Relaxed surfaces of BiSe2Li (P3m1)

Miller indices refer to the conventional cell with roughly a = 4.2 Å, c = 6.6 Å. A slab's termination, or an adsorbate's site, needn't be the most stable one. Unless it was free, the lattice is the bulk crystal's, which may come from another functional.

A (01-13) slab (7 Bi, 7 Li and 14 Se atoms), relaxed in r2SCAN+rVV10 with the first 9 atoms held:
28
Lattice="4.1484 0 0 -2.0742 12.8571 0 0 0 28.0007" pbc="T T F"
Bi 0 6.107 11.816
Se 2.074 4.088 12.723
Li 0 2.521 12.935
Se 0 10.981 13.107
Bi 2.074 9.118 13.775
Se 0 7.1 14.681
Li 2.074 5.533 14.894
Se 0 1.136 15.065
Bi 0 12.13 15.734
Se 2.074 2.046 7.236
Bi 0 0.209 8.071
Se 0 11.017 8.802
Se 0 5.102 9.136
Li 2.074 9.733 9.306
Bi 2.074 3.266 9.718
Se 0 1.065 10.671
Li 0 12.357 10.927
Se 2.074 7.993 11.17
Se 2.074 10.094 16.683
Li 0 8.486 16.861
Se 2.074 4.224 17.139
Bi 0 2.326 17.852
Se 2.074 0.254 18.729
Li 2.074 11.627 18.653
Se 0 7.301 19.095
Bi 2.074 5.537 19.556
Se 0 3.287 20.523
Li 2.074 1.95 20.641

A (01-13) slab (14 Bi, 14 Li and 28 Se atoms), relaxed in r2SCAN+rVV10 with the first 18 atoms held:
56
Lattice="8.2968 0 0 -2.0742 12.8571 0 0 0 28.1719" pbc="T T F"
Bi 2.074 3.095 11.987
Bi 6.223 3.095 11.987
Se 0 1.077 12.894
Se 4.148 1.077 12.894
Li 0 12.367 13.107
Li 4.148 12.367 13.107
Se 2.074 7.97 13.278
Se 6.223 7.97 13.278
Bi 0 6.107 13.946
Bi 4.148 6.107 13.946
Se 2.074 4.088 14.853
Se 6.223 4.088 14.853
Li 0 2.521 15.065
Li 4.148 2.521 15.065
Se 0 10.981 15.237
Se 4.148 10.981 15.237
Bi 2.074 9.118 15.905
Bi 6.223 9.118 15.905
Li 2.074 0.504 7.162
Se 2.03 11.881 7.373
Se 6.267 11.881 7.375
Bi 0 10.075 8.191
Bi 4.148 9.846 8.284
Se 2.136 7.96 8.9
Se 6.162 7.956 8.883
Se 2.076 1.975 9.241
Se 6.221 1.973 9.285
Li 4.15 6.589 9.482
Li -0.001 6.76 9.596
Bi -0.029 0.201 9.992
Bi 4.177 0.2 9.99
Se -0.003 10.806 10.811
Se 4.153 10.839 10.816
Li 6.224 9.227 11.126
Li 2.073 9.25 11.131
Se 0.007 4.892 11.24
Se 4.142 4.878 11.259
Se 0.004 6.993 16.727
Se 4.144 6.986 16.733
Li 6.23 5.437 17.106
Li 2.066 5.452 17.122
Se 4.149 1.147 17.268
Se 0 1.197 17.31
Bi -0.037 12.174 18.123
Bi 4.186 12.174 18.122
Se 6.223 9.984 18.716
Li -0.009 8.533 18.812
Li 4.157 8.54 18.806
Se 2.073 9.987 18.832
Se 2.072 4.254 19.276
Se 6.225 4.256 19.275
Bi -0.001 2.553 19.736
Bi 4.149 2.348 19.753
Se 2.116 0.28 20.662
Se 6.182 0.28 20.661
Li 2.074 11.721 20.824

A (01-12) slab (6 Bi, 6 Li and 12 Se atoms), relaxed in r2SCAN+rVV10 with the first 8 atoms held:
24
Lattice="4.1484 0 0 0 10.0384 0 0 0 27.7914" pbc="T T F"
Se 2.074 7.208 12.248
Bi 0 5.25 12.539
Li 0 1.515 12.938
Se 2.074 3.093 13.035
Se 0 9.779 14.757
Bi 2.074 7.821 15.048
Li 2.074 4.086 15.447
Se 0 5.665 15.544
Se 2.074 2.126 7.228
Bi 0 0.156 7.644
Se 2.074 8.045 7.938
Li 0 6.677 8.159
Se 0 4.65 9.689
Bi 2.074 2.74 9.937
Li 2.074 8.857 10.327
Se 0 0.454 10.371
Se 2.074 2.345 17.378
Bi 0 0.316 17.723
Li 0 6.548 17.996
Se 2.074 8.189 18.055
Se 0 4.939 19.93
Bi 2.074 3.111 20.005
Li 2.074 9.342 20.383
Se 0 0.69 20.51
